Relaxed surfaces of BaCu3O4 (Cmmm)

Miller indices refer to the conventional cell with roughly a = 5.5 Å, b = 11.0 Å, c = 4.0 Å. A slab's termination, or an adsorbate's site, needn't be the most stable one. Unless it was free, the lattice is the bulk crystal's, which may come from another functional.

A (001) slab (12 Ba, 36 Cu and 48 O atoms), relaxed in r2SCAN+U:
96
Lattice="11.0093 0 0 0 11.054 0 0 0 27.6008" pbc="T T F"
Ba 11.008 0.076 8.071
Ba 5.498 8.218 8.124
O 1.395 1.434 9.635
O 9.607 1.435 9.631
O 1.384 9.644 9.572
O 9.618 9.645 9.568
O 4.116 9.701 9.625
O 6.886 9.704 9.615
O 4.105 6.88 9.725
O 6.895 6.881 9.721
Cu 8.273 -0.001 9.771
Cu 5.501 0.066 9.809
Cu 11.006 2.849 9.832
Cu 5.5 5.454 9.848
Cu 11.005 8.237 9.827
Cu 2.763 8.308 9.826
Cu 8.237 8.31 9.82
Cu 2.729 11.052 9.778
Cu 2.818 2.767 9.911
Cu 8.184 2.768 9.905
Cu 2.676 5.54 9.955
Cu 8.325 5.541 9.951
O 4.055 1.29 10.055
O 6.946 1.291 10.05
O 1.442 4.062 10.123
O 9.56 4.065 10.116
O 4.051 4.239 10.069
O 6.951 4.24 10.066
O 9.559 7.021 10.15
O 1.44 7.02 10.151
Ba 11.004 0.032 11.832
Ba 5.503 2.775 11.797
Ba 11.004 5.514 11.833
Ba 5.503 8.255 11.878
O 1.402 9.628 13.631
O 9.601 9.629 13.637
O 1.403 1.425 13.659
O 9.601 1.425 13.663
Cu 2.727 11.053 13.724
Cu 8.276 11.053 13.73
Cu 5.502 0.019 13.772
O 4.088 1.332 13.777
O 6.915 1.332 13.779
Cu 2.778 2.763 13.798
Cu 8.225 2.763 13.802
Cu 11.006 2.763 13.801
O 4.088 4.195 13.822
O 6.916 4.195 13.823
Cu 5.502 5.507 13.828
O 4.108 6.882 13.838
O 6.895 6.882 13.84
Cu 2.761 8.29 13.797
Cu 8.243 8.29 13.803
Cu 11.006 8.29 13.8
O 4.108 9.698 13.758
O 6.895 9.698 13.762
O 1.402 4.101 13.939
O 9.601 4.101 13.942
Cu 2.727 5.528 13.871
Cu 8.276 5.528 13.876
O 1.402 6.952 13.963
O 9.601 6.952 13.969
Ba 5.501 8.325 15.722
Ba 0.002 0.013 15.766
Ba 5.501 2.751 15.802
Ba 0 5.496 15.768
O 4.055 1.287 17.536
O 6.954 1.288 17.53
O 1.445 1.462 17.487
O 9.564 1.465 17.477
O 6.95 4.237 17.542
O 1.446 9.56 17.452
O 9.565 9.562 17.452
O 4.059 4.235 17.552
Cu 8.33 11.042 17.646
Cu 2.821 2.758 17.697
Cu 8.187 2.76 17.688
Cu 2.68 11.04 17.65
Cu 5.505 0.072 17.752
Cu 0 2.678 17.769
Cu 2.732 5.527 17.83
Cu 5.504 5.461 17.789
Cu 8.276 5.53 17.822
Cu 0 8.344 17.775
Cu 2.768 8.271 17.78
Cu 8.242 8.273 17.774
O 4.111 9.699 17.877
O 6.9 9.701 17.876
O 1.398 4.092 17.972
O 9.61 4.094 17.965
O 1.387 6.936 18.033
O 4.119 6.877 17.982
O 6.889 6.88 17.972
O 9.622 6.937 18.028
Ba 11.006 5.451 19.53
Ba 5.507 8.362 19.475

A (001) slab (6 Ba, 18 Cu and 24 O atoms, net moment 0.4 μB), relaxed in r2SCAN+U with the first 16 atoms held:
48
Lattice="5.527 0 0 0 11.0093 0 0 0 25.634" pbc="T T F"
Ba 0 0 11.834
Ba 2.763 5.505 11.834
Cu 2.763 0 13.8
O 1.422 1.404 13.8
O 4.105 1.404 13.8
Cu 0 2.727 13.8
Cu 2.763 2.778 13.8
O 1.341 4.101 13.8
O 4.186 4.101 13.8
Cu 0 5.505 13.8
O 1.341 6.908 13.8
O 4.186 6.908 13.8
Cu 2.763 8.232 13.8
Cu 0 8.282 13.8
O 1.422 9.605 13.8
O 4.105 9.605 13.8
Ba 0 0.004 8.081
Ba 2.763 5.501 8.082
O 1.371 1.405 9.685
O 4.156 1.405 9.685
Cu 2.764 2.734 9.74
Cu 0 2.771 9.74
O 1.393 4.099 9.687
O 4.135 4.099 9.686
O 1.392 6.91 9.677
O 4.134 6.91 9.677
Cu 0 8.239 9.731
Cu 2.763 8.275 9.731
O 1.371 9.604 9.677
O 4.156 9.604 9.677
Cu 2.763 0 9.777
Cu 0 5.505 9.778
Ba 2.764 5.478 15.879
Ba 0 11.001 15.876
O 1.31 3.994 17.542
O 4.217 3.994 17.542
O 1.435 9.482 17.557
O 4.092 9.482 17.557
O 1.497 1.396 17.659
O 4.03 1.396 17.659
Cu 0 2.621 17.707
Cu 2.764 2.774 17.698
O 1.245 6.932 17.682
O 4.282 6.933 17.682
Cu 2.764 8.129 17.714
Cu 0 8.283 17.708
Cu 0 5.421 17.82
Cu 2.764 10.943 17.829

A (111) slab (8 Ba, 24 Cu and 32 O atoms), relaxed in r2SCAN+U:
64
Lattice="7.3083 0 0 -1.106 10.6435 0 0 0 27.3093" pbc="T T F"
O 1.822 4.109 8.348
O 4.924 9.43 8.348
Cu 6.407 0.521 8.656
Cu 2.2 5.843 8.656
Ba 2.257 1.744 9.032
O 6.956 2.272 8.976
Ba 5.358 7.066 9.032
O 2.749 7.594 8.977
Cu 0.103 4.195 9.146
Cu 3.204 9.517 9.146
O 4.724 0.781 9.515
O 0.517 6.103 9.516
Cu 5.314 2.588 9.929
Cu 1.107 7.91 9.93
O 5.747 4.431 10.123
O 1.54 9.753 10.124
O 3.723 2.895 11.005
O -0.484 8.216 11.005
Cu 4.196 4.739 11.256
Cu -0.011 10.061 11.256
O 1.58 1.253 11.697
O 4.682 6.574 11.697
Cu 2.128 3.077 12.087
Cu 5.229 8.399 12.087
Ba 4.18 0.372 12.179
Ba -0.027 5.694 12.18
O 2.664 4.918 12.399
O 5.764 10.24 12.398
Cu 0.033 1.426 12.834
Cu 3.135 6.747 12.834
O 0.58 3.212 13.256
O 3.681 8.534 13.255
O 5.843 1.651 14.064
O 1.636 6.973 14.064
Cu 6.39 3.438 14.487
Cu 2.182 8.76 14.486
O -0.447 5.267 14.922
O 2.653 10.589 14.92
Ba 2.243 4.492 15.142
Ba 5.344 9.813 15.141
Cu 4.295 1.787 15.234
Cu 0.088 7.108 15.233
O 4.843 3.611 15.624
O 0.635 8.933 15.622
Cu 2.226 0.125 16.063
Cu 5.328 5.446 16.065
O 2.7 1.969 16.315
O 5.801 7.291 16.314
O 0.675 0.433 17.194
O 3.778 5.754 17.197
Cu 1.108 2.276 17.391
Cu 4.209 7.598 17.39
O 1.699 4.082 17.805
O 4.8 9.404 17.804
Cu 6.32 0.668 18.173
Cu 2.113 5.99 18.174
O 6.775 2.591 18.343
Ba 4.166 3.119 18.29
O 2.567 7.913 18.343
Ba -0.041 8.44 18.288
Cu 0.016 4.342 18.664
Cu 3.117 9.664 18.665
O 4.601 0.755 18.972
O 0.393 6.076 18.971

A (121) slab (16 Ba, 48 Cu and 64 O atoms), relaxed in r2SCAN+U:
128
Lattice="13.5313 0 0 -4.574 12.7735 0 0 0 25.5621" pbc="T T F"
O 11.328 3.884 7.818
O 9.041 10.27 7.823
Ba 9.169 5.508 8.002
Ba 6.882 11.893 8.002
Cu 10.274 2.412 8.095
Cu 7.987 8.797 8.096
O 9.327 0.737 8.168
Cu -1.103 5.381 8.161
O 7.038 7.123 8.164
Cu -3.392 11.769 8.159
O 2.371 0.343 8.292
Cu 5.861 5.582 8.271
O 0.086 6.727 8.296
Cu 3.575 11.969 8.275
O 4.981 4.02 8.37
O 2.695 10.407 8.372
Ba 4.518 1.532 9.109
Ba 2.231 7.92 9.109
O 13.474 0.021 9.269
Cu 1.271 1.497 9.331
O 9.005 3.205 9.344
O 11.187 6.408 9.268
Cu -1.016 7.883 9.333
O 6.718 9.59 9.343
O 6.85 0.049 9.363
Cu 8 1.576 9.401
Cu 3.535 4.677 9.428
O 4.564 6.435 9.362
Cu 5.712 7.961 9.4
Cu 1.248 11.065 9.428
O 2.44 3.06 9.571
O 0.153 9.448 9.57
O 0.061 2.346 10.596
O -2.225 8.732 10.598
Cu 12.43 0.816 10.666
Cu 1.215 3.926 10.726
Cu 7.925 4.014 10.699
O 2.326 5.485 10.727
O 8.989 5.617 10.679
Cu 10.143 7.203 10.666
Cu -1.072 10.313 10.726
Cu 5.64 10.399 10.7
O 0.038 11.873 10.725
O 6.704 12.002 10.679
O 6.921 2.425 10.781
Ba 11.365 3.984 10.804
O 4.636 8.81 10.783
Ba 9.08 10.371 10.802
Cu 5.661 3.181 12.05
O 6.808 4.772 12.029
Cu 1.197 6.376 12.039
Cu 3.374 9.567 12.049
O 4.521 11.159 12.028
Cu -1.09 12.763 12.039
Ba 6.775 0.001 12.128
Cu 10.174 0 12.054
O 11.309 1.544 12.054
O 4.567 1.599 12.123
O 0.083 4.81 12.065
Ba 4.489 6.387 12.128
Cu 7.887 6.388 12.055
O 9.023 7.931 12.054
O 2.28 7.985 12.121
O -2.204 11.197 12.065
O 2.386 0.736 13.44
Ba 0.177 2.334 13.434
O 0.099 7.122 13.439
Ba -2.111 8.72 13.434
O 9.174 0.791 13.507
Cu 3.469 2.344 13.524
Cu 10.31 2.334 13.508
O 4.583 3.91 13.498
O 11.39 3.948 13.534
Cu -0.995 5.54 13.514
O 6.887 7.177 13.508
Cu 1.181 8.732 13.522
Cu 8.023 8.721 13.507
O 2.295 10.298 13.495
O 9.101 10.336 13.532
Cu -3.282 11.927 13.513
O 2.34 3.235 14.836
Ba 6.831 4.737 14.759
Cu 3.451 4.795 14.836
O -2.255 6.297 14.781
O 0.052 9.623 14.834
Ba 4.543 11.124 14.759
Cu 1.162 11.182 14.834
O 8.988 12.683 14.781
Cu 8.054 1.519 14.896
O 9.206 3.104 14.884
Cu 10.273 4.707 14.865
Cu 5.767 7.906 14.896
O 6.921 9.492 14.883
Cu 7.983 11.095 14.862
O 4.603 6.376 14.963
O 2.315 12.762 14.963
O 2.226 5.66 15.993
O -0.063 12.048 15.99
Cu 1.13 4.044 16.132
Cu -1.158 10.431 16.132
Cu 5.68 0.838 16.229
Cu 12.483 0.759 16.161
O 0.101 2.285 16.198
O 9.194 5.516 16.222
Cu 10.198 7.145 16.163
Cu 3.394 7.225 16.229
O -2.186 8.673 16.199
O 6.904 11.904 16.216
O 7.008 2.314 16.292
O 4.724 8.701 16.293
Ba 2.433 0.801 16.455
Ba 0.147 7.189 16.452
O -0.32 4.703 17.184
O -2.605 11.088 17.189
O 4.579 1.992 17.268
Cu 12.33 3.142 17.28
O 2.292 8.381 17.264
Cu 10.047 9.526 17.288
O 11.156 1.599 17.393
Cu 5.768 3.339 17.4
O 8.87 7.984 17.396
Cu 3.481 9.727 17.399
Cu 7.922 6.31 17.465
Cu 5.633 12.699 17.464
Ba 9.025 3.212 17.562
Ba 6.74 9.602 17.56
O 6.867 4.839 17.737
O 4.581 11.225 17.739

A (131) slab (10 Ba, 30 Cu and 40 O atoms), relaxed in r2SCAN+U:
80
Lattice="7.3083 0 0 -0.0546 13.5676 0 0 0 27.265" pbc="T T F"
O 5.782 4.032 8.303
O 5.754 10.815 8.306
O 2.655 2.1 8.416
Cu 4.162 3.204 8.436
O 2.628 8.882 8.417
Cu 4.134 9.988 8.437
Ba 0.949 4.303 8.742
Ba 0.921 11.088 8.744
Cu 1.231 1.066 8.961
Cu 1.204 7.849 8.962
O 7.094 6.627 9.292
O 7.065 13.413 9.291
Cu 5.339 5.511 9.402
Cu 5.31 12.296 9.401
O 3.579 11.387 9.648
O 3.61 4.599 9.652
O 0.607 2.145 10.437
O 0.581 8.928 10.438
Cu 6.387 1.007 10.652
Cu 6.361 7.79 10.652
O 4.778 6.696 10.822
O 4.751 13.478 10.823
Cu 3.165 5.641 11.174
Cu 3.136 12.425 11.174
Ba 3.245 2.217 11.26
Ba 3.218 9 11.26
O 1.628 4.492 11.561
O 1.6 11.277 11.56
Cu 0.106 3.335 11.838
Cu 0.079 10.118 11.839
O 5.886 2.229 12.125
O 5.859 9.012 12.126
O 2.664 6.691 12.729
O 2.635 13.476 12.728
Cu 1.114 5.599 13.037
Cu 1.085 12.384 13.036
O 6.871 4.441 13.294
O 6.843 11.225 13.294
Cu 5.323 3.324 13.635
Ba 5.31 6.716 13.635
Cu 5.295 10.109 13.634
Ba 5.282 13.501 13.634
O 3.775 2.207 13.976
O 3.748 8.992 13.974
Cu 2.224 1.049 14.233
Cu 2.198 7.833 14.233
O 0.649 6.74 14.543
O 0.62 13.525 14.542
O 4.76 4.42 15.144
O 4.732 11.205 15.144
Cu 3.231 3.314 15.431
Cu 3.203 10.1 15.429
O 1.71 2.156 15.71
O 1.682 8.942 15.707
Ba 0.093 4.431 16.01
Ba 0.064 11.216 16.009
Cu 0.174 1.007 16.097
Cu 0.147 7.791 16.095
O 5.842 6.737 16.448
O 5.813 13.521 16.448
Cu 4.258 5.642 16.617
Cu 4.23 12.427 16.618
O 2.73 4.505 16.832
O 2.702 11.289 16.832
O 7.042 2.044 17.625
O 7.01 8.836 17.616
Cu 5.309 1.136 17.87
Cu 5.28 7.923 17.867
O 3.552 0.021 17.978
O 3.525 6.806 17.976
Cu 2.107 5.584 18.307
Cu 2.078 12.368 18.308
Ba 2.391 2.346 18.528
Ba 2.362 9.13 18.526
Cu 6.486 3.444 18.834
Cu 6.457 10.23 18.834
O 0.683 4.551 18.853
O 0.654 11.335 18.854
O 4.866 2.616 18.967
O 4.837 9.401 18.967
